Relaxed structures from a DFT study of the aqueous equilibrium [Ce(H2O)9]⁴⁺ + H3SiO4⁻ ⇌ [Ce(H3SiO4)(H2O)7]³⁺ + 2 H2O; ligand, in any protonation state: silicate

They can include metastable forms and fragments. Learned potentials proposed many of the starting structures.

A dissolved species (1 Ce, 19 H, 12 O and 1 Si atoms, charge +3, singlet), relaxed in B3LYP-D4 in a continuum of water:
33
pbc="F F F"
Ce 0.549 -0.336 0.297
O -1.393 -0.463 -0.44
Si -2.697 0.31 -1.031
O -2.131 0.978 -2.419
O -3.074 1.396 0.136
O -4.009 -0.621 -1.274
O 2.869 0.307 -0.492
O 0.392 2.122 -0.06
O -1.07 0.646 2.014
O -0.396 -2.128 1.737
O 0.549 0.169 -2.21
O 2.396 -1.863 1.206
O 0.869 -2.364 -1.066
O 1.719 0.732 2.256
H -2.718 1.342 -3.099
H -3.936 1.837 0.17
H -4.044 -1.222 -2.035
H 3.136 -0.025 -1.366
H 3.017 1.267 -0.518
H 0.248 2.434 -0.969
H -0.236 2.611 0.496
H -1.853 1.048 1.582
H -0.755 1.292 2.665
H 0.162 -2.762 2.216
H -1.026 -1.774 2.388
H -0.309 0.535 -2.517
H 1.236 0.769 -2.542
H 2.403 -1.972 2.172
H 3.261 -1.481 0.981
H 0.925 -2.167 -2.016
H 1.645 -2.906 -0.845
H 1.591 1.692 2.329
H 2.681 0.596 2.253

A dissolved species (1 Ce, 17 H, 11 O and 1 Si atoms, charge +3, singlet), relaxed in B3LYP-D4 in a continuum of water:
30
pbc="F F F"
Ce 0.084 0.035 0.749
O -0.167 0.929 -1.111
Si -0.519 0.715 -2.688
O 0.703 -0.245 -3.218
O -0.668 2.087 -3.544
O -1.974 -0.037 -2.676
O 0.813 2.345 1.187
O -1.683 -1.376 -0.251
O 1.453 -1.299 -0.783
O -0.222 0.308 3.201
O 0.134 -2.202 1.806
O 2.396 -0.091 1.635
O -2.052 1.205 1.196
H -2.704 0.709 1.721
H -2.418 -0.311 -3.493
H 2.8 -0.975 1.618
H 1.321 2.518 1.997
H 0.484 -0.043 3.77
H -1.469 -2.317 -0.362
H 1.334 -1.14 -1.747
H 0.756 -2.299 2.547
H 0.758 -0.549 -4.137
H 0.118 2.608 -3.77
H -0.392 1.213 3.511
H -1.999 -1.059 -1.128
H 0.284 -2.969 1.228
H 2.524 0.245 2.538
H -2.517 1.479 0.388
H 1.3 2.774 0.464
H 1.525 -2.258 -0.651

A dissolved species (1 Ce, 15 H, 10 O and 1 Si atoms, charge +3, singlet), relaxed in B3LYP-D4 in a continuum of water:
27
pbc="F F F"
Ce -0.08 0.916 0.011
O -0.31 -0.812 1.117
Si -0.191 -2.443 1.129
O -1.211 -2.899 -0.073
O -0.525 -3.139 2.555
O 1.384 -2.722 0.781
O 1.83 2.141 0.86
O 0.669 1.948 -2.07
O -2.049 2.126 -0.737
O -1.216 -0.57 -1.535
O 1.847 -0.422 -0.654
O -0.911 1.983 2.027
H 1.756 -3.616 0.735
H -0.924 -0.578 -2.462
H 1.697 3.067 1.127
H -1.306 -3.827 -0.339
H 1.549 1.712 -2.411
H -0.926 2.954 2.072
H 1.926 -1.323 -0.262
H -2.384 1.95 -1.633
H -1.443 -3.241 2.853
H 2.046 -0.499 -1.602
H -2.069 3.092 -0.617
H 2.646 2.118 0.331
H 0.062 1.919 -2.829
H -1.321 -1.508 -1.248
H -0.549 1.673 2.875

A dissolved species (1 Ce, 19 H, 12 O and 1 Si atoms, charge +3, singlet), relaxed in B3LYP-D4 in a continuum of water:
33
pbc="F F F"
Ce 0.538 -0.359 0.298
O -1.394 -0.438 -0.474
Si -2.671 0.37 -1.079
O -2.067 1.039 -2.449
O -3.046 1.451 0.092
O -3.997 -0.531 -1.354
O 2.882 0.301 -0.436
O 0.418 2.108 -0.02
O -1.098 0.634 2.001
O -0.45 -2.124 1.736
O 0.597 0.178 -2.195
O 2.357 -1.914 1.202
O 0.83 -2.385 -1.071
O 1.694 0.666 2.293
H -2.636 1.419 -3.136
H -3.902 1.903 0.119
H -4.03 -1.13 -2.116
H 3.174 -0.044 -1.296
H 3.005 1.264 -0.484
H 0.311 2.437 -0.928
H -0.22 2.599 0.523
H -1.862 1.059 1.557
H -0.782 1.267 2.665
H 0.09 -2.782 2.204
H -1.061 -1.752 2.395
H -0.249 0.56 -2.515
H 1.3 0.766 -2.512
H 2.331 -2.057 2.163
H 3.233 -1.532 1.021
H 0.867 -2.194 -2.023
H 1.609 -2.926 -0.861
H 1.572 1.626 2.385
H 2.655 0.524 2.297

A dissolved species (1 Ce, 19 H, 12 O and 1 Si atoms, charge +3, singlet), relaxed in B3LYP-D4 in a continuum of water:
33
pbc="F F F"
Ce -0.306 0.362 -0.472
O 0.22 -0.96 1.039
Si 1.152 -1.73 2.123
O 0.285 -1.793 3.506
O 1.646 -3.209 1.639
O 2.495 -0.789 2.219
O 2.032 1.019 0.204
O -0.299 1.99 1.404
O -1.175 -1.901 -1.137
O -1.364 0.265 -2.753
O 1.326 -0.881 -1.881
O 0.777 2.132 -1.918
O -1.937 2.277 -0.956
O -2.544 -0.023 0.592
H 0.601 -2.329 4.249
H 1.034 -3.959 1.689
H 3.325 -1.115 2.598
H 2.388 0.443 0.921
H 2.683 0.986 -0.515
H -1.156 2.201 1.809
H 0.295 1.765 2.139
H -1.299 -2.513 -0.394
H -2.006 -1.91 -1.641
H -1.679 1.135 -3.049
H -0.804 -0.082 -3.467
H 1.795 -0.346 -2.542
H 0.921 -1.62 -2.365
H 1.193 2.875 -1.45
H 0.208 2.53 -2.596
H -2.813 2.258 -0.539
H -1.569 3.153 -0.752
H -2.835 0.645 1.235
H -2.589 -0.873 1.061

A dissolved species (1 Ce, 21 H, 13 O and 1 Si atoms, charge +3, singlet), relaxed in B3LYP-D4 in a continuum of water:
36
pbc="F F F"
Ce -0.192 0.329 -0.484
O 0.494 -1.188 0.764
Si 1.172 -1.803 2.105
O 1.401 -3.415 2.079
O 2.647 -1.099 2.18
O 0.146 -1.333 3.296
O 2.303 0.927 0.286
O -1.309 0.621 1.906
O 0.242 2.488 0.825
O -0.389 -2.031 -1.659
O -1.335 0.324 -2.736
O 1.559 -0.323 -2.142
O 0.67 2.304 -1.849
O -2.083 2.026 -0.69
O -2.512 -0.676 -0.24
H 0.652 -4.013 2.228
H 3.357 -1.436 2.747
H 0.292 -1.568 4.225
H 2.659 0.263 0.914
H 2.918 0.941 -0.464
H -2.273 0.517 1.88
H -0.98 -0.039 2.553
H -0.233 2.31 1.657
H 1.192 2.393 1.025
H -0.39 -2.721 -0.977
H -1.2 -2.17 -2.175
H -1.812 1.157 -2.886
H -0.746 0.208 -3.499
H 1.853 0.339 -2.787
H 1.247 -1.095 -2.644
H 0.532 3.142 -1.379
H 0.253 2.418 -2.719
H -2.885 1.736 -0.226
H -1.858 2.892 -0.313
H -2.496 -1.487 0.294
H -2.895 -0.936 -1.094

A dissolved species (1 Ce, 19 H, 12 O and 1 Si atoms, charge +3, singlet), relaxed in B3LYP-D4 in a continuum of water:
33
pbc="F F F"
Ce 0.183 -0.937 -0.275
O -1.837 0.654 0.295
Si -1.954 2.215 0.822
O -0.883 2.237 2.061
O -1.445 3.05 -0.482
O -3.452 2.674 1.219
O -1.388 -2.162 0.221
O 2.075 -1.751 1.153
O 1.435 1.066 0.645
O 2.265 -0.829 -1.69
O -0.647 -1.525 -2.537
O 0.901 -3.257 -0.985
O -0.076 1.033 -1.886
O -0.227 -0.654 2.259
H -1.686 -2.294 1.139
H 2.149 -0.558 -2.616
H -1.197 3.987 -0.433
H 2.7 -2.372 0.745
H -0.338 -2.381 -2.877
H 1.839 -3.379 -1.205
H 1.752 1.67 -0.046
H 0.53 -0.903 2.812
H -0.799 3 2.655
H 0.767 1.319 -2.272
H -3.849 2.422 2.068
H 2.615 -1.022 1.502
H -0.479 -0.866 -3.23
H 0.951 1.625 1.283
H 0.676 -3.961 -0.355
H -0.453 0.26 2.517
H -2.602 0.058 0.357
H 2.974 -0.268 -1.334
H -0.495 1.848 -1.532

A dissolved species (1 Ce, 17 H, 11 O and 1 Si atoms, charge +3, singlet), relaxed in B3LYP-D4 in a continuum of water:
30
pbc="F F F"
Ce 0.407 0.51 -0.139
O -0.002 -1.494 0.139
Si -0.979 -2.797 0.285
O -0.231 -4.196 -0.08
O -2.209 -2.419 -0.74
O -1.466 -3.045 1.819
O -1.503 0.066 -1.611
O 2.653 -0.524 -0.307
O -0.543 2.713 -0.856
O -1.617 0.881 1.219
O 2.062 2.295 0.36
O 1.029 0.291 2.239
O 1.183 0.821 -2.453
H 0.077 3.307 -1.314
H -2.403 1.213 0.755
H -1.967 -2.352 2.275
H 1.704 3.164 0.607
H 3.42 0.071 -0.361
H -2.169 0.764 -1.721
H 0.56 1.239 -3.07
H 1.075 1.103 2.77
H -2.955 -3.021 -0.885
H -1.981 -0.777 -1.425
H 2.86 -1.167 0.392
H 2.038 1.267 -2.582
H 2.757 2.091 1.008
H -1.525 1.417 2.024
H 0.16 -4.318 -0.958
H -0.943 3.242 -0.145
H 0.508 -0.345 2.757

A dissolved species (1 Ce, 15 H, 10 O and 1 Si atoms, charge +3, singlet), relaxed in B3LYP-D4 in a continuum of water:
27
pbc="F F F"
Ce -0.502 -0.459 0.402
O 1.183 0.714 0.396
Si 2.241 1.756 -0.3
O 1.913 3.309 0.055
O 2.066 1.395 -1.895
O 3.757 1.571 0.255
O -1.167 1.228 2.03
O -2.222 0.84 -0.717
O 0.129 -0.495 -1.932
O -2.125 -2.167 -0.259
O 0.966 -2.403 0.213
O -0.821 -1.698 2.478
H 1.056 3.687 -0.192
H 2.542 1.88 -2.586
H 4.211 0.721 0.15
H -0.902 2.144 1.836
H -2.103 1.264 2.294
H -3.041 1.036 -0.23
H -2.487 0.584 -1.616
H -0.562 -0.49 -2.615
H 0.803 0.186 -2.178
H -1.78 -3.075 -0.325
H -2.623 -2.004 -1.079
H 0.755 -3.191 0.742
H 1.17 -2.717 -0.685
H -1.002 -1.179 3.281
H -1.455 -2.436 2.477

A dissolved species (1 Ce, 17 H, 11 O and 1 Si atoms, charge +3, singlet), relaxed in B3LYP-D4 in a continuum of water:
30
pbc="F F F"
Ce -0.012 -0.968 0.806
O 0.567 1.571 -0.023
Si 0.695 2.266 -1.509
O -0.778 2.019 -2.177
O 1.151 3.82 -1.508
O 1.883 1.355 -2.16
O 1.729 -1.071 -0.891
O -0.733 -2.789 -0.72
O -1.809 -0.038 -0.626
O 1.89 -0.029 2.063
O 0.605 -2.585 1.868
O -2.12 -1.765 1.827
O -0.902 0.885 2.221
H -2.397 -0.678 -1.059
H -1.869 0.977 2.261
H -2.354 -2.686 1.621
H 2.16 1.45 -3.084
H 2.265 0.784 1.682
H -0.185 -3.591 -0.699
H 1.647 -1.811 -1.515
H 0.362 -2.86 2.771
H -1.012 2.333 -3.065
H 0.506 4.532 -1.371
H -1.596 0.654 -1.295
H -0.589 0.903 3.141
H 2.637 -0.633 2.209
H -0.835 -2.558 -1.659
H 1.917 -0.265 -1.432
H 0.087 2.017 0.697
H -2.911 -1.238 1.625

A dissolved species (1 Ce, 17 H, 11 O and 1 Si atoms, charge +3, singlet), relaxed in B3LYP-D4 in a continuum of water:
30
pbc="F F F"
Ce 0.195 -0.29 -0.549
O 0.705 0.465 1.307
Si 0.181 1.132 2.707
O -0.739 0.083 3.55
O -0.651 2.448 2.171
O 1.379 1.518 3.736
O 0.993 -1.443 -2.624
O -1.656 -0.375 -2.196
O 0.049 -2.677 -0.014
O 1.533 1.364 -1.77
O 2.521 -1.04 -0.255
O -0.959 1.874 -0.466
O -1.879 -0.706 0.82
H -2.272 -1.592 0.751
H -1.847 1.937 -0.854
H 3.076 -0.518 0.348
H -0.744 -3.163 -0.295
H -1.667 -1.142 -2.793
H -1.386 -0.415 3.021
H 0.806 -0.98 -3.458
H 1.039 2.093 -2.183
H 1.972 2.256 3.524
H -1.166 3.001 2.778
H 0.812 -3.225 -0.267
H 0.65 -2.346 -2.737
H -2.557 -0.294 -1.841
H 2.169 1.049 -2.434
H -1.005 2.269 0.439
H 3.05 -1.2 -1.054
H -2.601 -0.082 0.637

A dissolved species with 12 outer waters (1 Ce, 43 H, 24 O and 1 Si atoms, charge +3, singlet), relaxed in B3LYP-D4 in a continuum of water:
69
pbc="F F F"
Ce 0.003 -0.631 -0.206
O -1.489 -1.857 -0.999
Si -2.897 -2.126 -1.782
O -2.776 -1.295 -3.191
O -4.166 -1.64 -0.879
O -3.143 -3.726 -2.005
O 1.507 1.152 -0.969
O -1.52 1.388 -0.26
O -1.996 -0.914 1.514
O 0.419 -2.756 1.002
O -0.398 -0.001 -2.607
O 2.508 -0.874 0.729
O 1.303 -2.032 -1.781
O 0.421 0.599 1.946
H -3.482 -0.632 -3.443
H -4.307 -0.661 -0.825
H -2.437 -4.264 -2.391
H 1.243 1.725 -1.729
H 1.801 1.751 -0.237
H -1.24 2.24 -0.683
H -1.755 1.641 0.665
H -2.787 -1.218 1.039
H -2.253 -0.072 1.95
H 1.362 -2.905 1.172
H -0.03 -2.819 1.895
H -1.252 -0.326 -2.97
H -0.239 0.913 -2.934
H 2.831 0.013 0.949
H 3.123 -1.212 0.027
H 1.113 -1.697 -2.673
H 2.291 -2.071 -1.692
H 1.076 1.329 1.812
H 0.725 0.068 2.731
O -0.933 3.872 -1.194
H -1.723 4.413 -1.344
H -0.421 4.322 -0.479
O 0.449 2.53 -3.05
H -0.053 3.2 -2.524
H 0.9 2.995 -3.769
O -4.203 1.068 -0.965
H -4.728 1.613 -0.36
H -3.259 1.249 -0.746
O -0.861 -2.669 3.346
H -1.469 -2.06 2.876
H -0.214 -2.066 3.779
O 3.926 -2.043 -1.227
H 4.577 -1.584 -1.78
H 4.358 -2.876 -0.901
O -2.034 1.678 2.395
H -1.083 1.525 2.578
H -2.35 2.356 3.01
O 0.577 4.917 0.858
H 0.046 5.167 1.633
H 1.082 5.715 0.633
O 2.052 2.635 1.21
H 1.589 3.506 1.149
H 2.943 2.814 1.547
O 3.237 -2.223 3.06
H 3.1 -1.766 2.199
H 4.134 -1.985 3.338
O 4.951 -4.319 -0.189
H 5.778 -4.181 0.3
H 5.161 -5.014 -0.833
O 1.123 -0.889 4.087
H 1.277 -0.443 4.933
H 1.963 -1.367 3.861
O -4.61 0.58 -3.642
H -4.544 0.951 -2.732
H -4.299 1.284 -4.232

A dissolved species with 12 outer waters (1 Ce, 43 H, 24 O and 1 Si atoms, charge +3, singlet), relaxed in B3LYP-D4 in a continuum of water:
69
pbc="F F F"
Ce -0.781 -0.297 -0.198
O -2.745 -0.544 -0.774
Si -4.294 -1.041 -0.571
O -4.604 -2.332 -1.52
O -5.317 0.168 -0.97
O -4.492 -1.445 1.007
O 1.426 0.228 -1.318
O -1.095 2.009 -1.174
O -2.152 1.149 1.371
O -1.758 -1.74 1.61
O -0.872 -0.232 -2.775
O 1.129 -1.706 0.864
O -0.686 -2.619 -1.181
O 0.549 0.842 1.59
H -3.955 -2.472 -2.254
H -4.951 1.069 -0.803
H -3.637 -1.638 1.453
H 1.47 1.008 -1.946
H 2.134 0.372 -0.671
H -0.432 2.685 -0.892
H -0.96 1.887 -2.129
H -2.901 1.538 0.866
H -1.67 1.936 1.703
H -1.52 -2.689 1.487
H -1.354 -1.448 2.472
H -1.506 -0.908 -3.105
H -0.034 -0.424 -3.223
H 1.937 -1.18 1.066
H 1.433 -2.431 0.297
H 0.204 -2.704 -1.619
H -0.756 -3.326 -0.496
H 0.333 1.79 1.788
H 1.523 0.762 1.506
O -2.493 -2.475 -3.224
H -2.389 -3.079 -3.974
H -1.849 -2.771 -2.538
O 4.296 -0.02 3.763
H 4.03 -0.824 4.237
H 4.033 0.707 4.351
O -1.088 -4.306 0.919
H -1.787 -4.976 0.854
H -0.342 -4.747 1.355
O 1.52 2.367 -2.889
H 2.403 2.574 -3.231
H 1.346 3.043 -2.203
O 0.851 3.806 -0.447
H 1.735 3.508 -0.097
H 0.937 4.747 -0.664
O 3.186 0.162 1.285
H 3.598 0.091 2.184
H 3.857 -0.166 0.634
O -0.525 -0.639 3.73
H -0.015 -0.082 3.102
H 0.135 -1.201 4.165
O 1.718 -2.378 -2.37
H 2.478 -2.836 -1.981
H 1.781 -1.451 -2.05
O 3.234 2.891 0.436
H 3.641 3.424 1.135
H 3.242 1.97 0.778
O 4.915 -0.716 -0.62
H 4.797 -1.66 -0.813
H 4.733 -0.271 -1.463
O -3.826 2.412 -0.436
H -4.106 3.325 -0.268
H -2.962 2.471 -0.897
O -0.46 3.286 1.937
H -0.055 3.696 1.139
H -0.235 3.849 2.693

A dissolved species with 12 outer waters (1 Ce, 41 H, 23 O and 1 Si atoms, charge +3, singlet), relaxed in B3LYP-D4 in a continuum of water:
66
pbc="F F F"
Ce 0.277 0.586 -0.821
O -0.184 1.044 -2.813
Si -1.144 0.761 -4.094
O -0.996 -0.82 -4.531
O -0.633 1.746 -5.286
O -2.705 1.078 -3.686
O 0.796 2.991 -0.856
O -1.497 -1.13 -0.729
O 1.05 -1.258 -2.292
O -0.14 1.26 1.543
O 1.184 -1.187 0.744
O 2.632 0.882 -0.913
O -1.892 1.772 -0.836
H -2.448 1.743 -0.02
H -3.213 0.274 -3.43
H 3.173 0.048 -0.999
H 0.166 3.607 -0.389
H 0.126 0.703 2.318
H -1.188 -2.069 -0.663
H 0.495 -1.411 -3.077
H 1.907 -0.873 1.35
H -1.705 -1.399 -4.181
H -1.084 1.725 -6.144
H -1.098 1.471 1.696
H -2.1 -1.027 0.054
H 1.541 -1.976 0.28
H 2.988 1.379 -0.114
H -2.46 1.636 -1.615
H 1.68 3.255 -0.556
H 1.307 -2.135 -1.919
O -2.954 -1.137 1.572
H -3.75 -1.689 1.57
H -2.247 -1.671 2.01
O 2.936 -0.275 2.587
H 2.209 -0.183 3.245
H 3.589 -0.873 2.982
O 0.551 0.028 3.87
H 0.064 -0.788 4.068
H 0.388 0.617 4.624
O 1.248 3.561 2.286
H 1.272 3.644 3.252
H 0.738 2.738 2.105
O -0.637 4.728 0.601
H -1.516 4.408 0.854
H -0.057 4.514 1.366
O -0.731 -2.547 2.268
H -0.004 -2.014 1.871
H -0.381 -2.918 3.092
O -0.86 -3.739 -0.193
H -0.914 -3.568 0.777
H -1.503 -4.437 -0.391
O -3.202 -1.513 -2.942
H -2.741 -1.482 -2.075
H -3.944 -2.127 -2.84
O 4.086 -1.359 -1.163
H 4.772 -1.438 -0.482
H 3.488 -2.108 -1.002
O 1.722 -3.411 -0.818
H 0.817 -3.764 -0.622
H 2.308 -4.174 -0.933
O -2.816 1.542 1.663
H -3.037 0.585 1.78
H -3.4 2.054 2.242
O 3.484 2.101 1.286
H 3.39 1.303 1.854
H 2.792 2.714 1.617

A dissolved species with 12 outer waters (1 Ce, 41 H, 23 O and 1 Si atoms, charge +3, singlet), relaxed in B3LYP-D4 in a continuum of water:
66
pbc="F F F"
Ce 0.323 0.952 0.298
O -0.005 1.734 -1.628
Si -0.559 1.417 -3.123
O 0.366 0.209 -3.718
O -0.421 2.69 -4.138
O -2.124 0.957 -2.919
O 0.886 3.41 0.554
O -1.53 -0.473 -0.54
O 1.447 -0.642 -1.336
O 0.446 1.386 2.778
O 0.53 -1.119 1.484
O 2.694 1.216 0.677
O -1.769 1.971 0.937
H -2.329 1.346 1.491
H -2.596 0.477 -3.665
H 3.337 0.746 0.08
H 0.409 3.8 1.324
H 1.379 1.32 3.109
H -1.496 -1.442 -0.724
H 1.117 -0.53 -2.258
H 1.034 -1.25 2.333
H 0.055 -0.331 -4.491
H -0.984 3.467 -3.999
H 0.121 2.291 2.987
H -1.98 -0.073 -1.313
H 0.689 -1.925 0.931
H 2.976 1.072 1.615
H -2.35 2.254 0.171
H 1.831 3.494 0.756
H 1.318 -1.593 -1.091
O 3.264 -3.96 3.282
H 2.721 -4.605 2.801
H 4.056 -3.85 2.73
O -0.65 -1.2 -5.788
H -0.462 -2.153 -5.782
H -0.367 -0.893 -6.665
O -3.215 0.332 2.439
H -3.45 -0.453 1.92
H -2.559 0.013 3.11
O -3.313 2.691 -1.111
H -3.073 2.049 -1.815
H -4.256 2.547 -0.936
O -0.744 3.849 2.687
H -1.45 3.41 2.168
H -1.159 4.55 3.211
O -1.654 -3.157 -1.144
H -2.327 -3.644 -0.642
H -1.865 -3.319 -2.078
O 1.952 -1.621 3.706
H 2.431 -2.48 3.572
H 1.431 -1.725 4.517
O 4.141 -0.066 -1.175
H 4.674 -0.82 -0.879
H 3.263 -0.443 -1.41
O -3.18 -0.347 -4.96
H -3.746 -1.093 -4.708
H -2.368 -0.753 -5.341
O 0.916 -3.081 -0.322
H 0.019 -3.331 -0.648
H 1.457 -3.883 -0.298
O -1.241 -0.306 4.218
H -0.933 -1.218 4.11
H -0.572 0.241 3.748
O 3.018 0.818 3.326
H 3.622 1.182 3.99
H 2.807 -0.112 3.59
